Relaxed crystal structures

AlAs (P63mc), relaxed in r2SCAN:
{"group": "P6_3mc", "cell": {"a": 4.011, "c": 13.137}, "sites": [["Al", "2a", 0, 0, 0], ["Al", "2b", "1/3", "2/3", 0.2499], ["As", "2a", 0, 0, 0.187], ["As", "2b", "1/3", "2/3", 0.4377]]}

AlBAs2 (I-42d), relaxed in r2SCAN:
{"group": "I-42d", "cell": {"a": 5.308, "c": 10.178}, "sites": [["Al", "4a", 0, 0, 0], ["B", "4b", 0, 0, 0.5], ["As", "8d", 0.3025, 0.25, 0.125]]}

AlAs (P63/mmc), relaxed in r2SCAN:
{"group": "P6_3/mmc", "cell": {"a": 3.761, "c": 5.902}, "sites": [["Al", "2a", 0, 0, 0], ["As", "2c", "1/3", "2/3", 0.25]]}

AlAs (P63mc), relaxed in r2SCAN:
{"group": "P6_3mc", "cell": {"a": 4.013, "c": 19.69}, "sites": [["Al", "2a", 0, 0, 0], ["Al", "2b", "1/3", "2/3", 0.1668], ["Al", "2b", "1/3", "2/3", 0.8332], ["As", "2a", 0, 0, 0.1253], ["As", "2b", "1/3", "2/3", 0.2917], ["As", "2b", "1/3", "2/3", 0.9581]]}
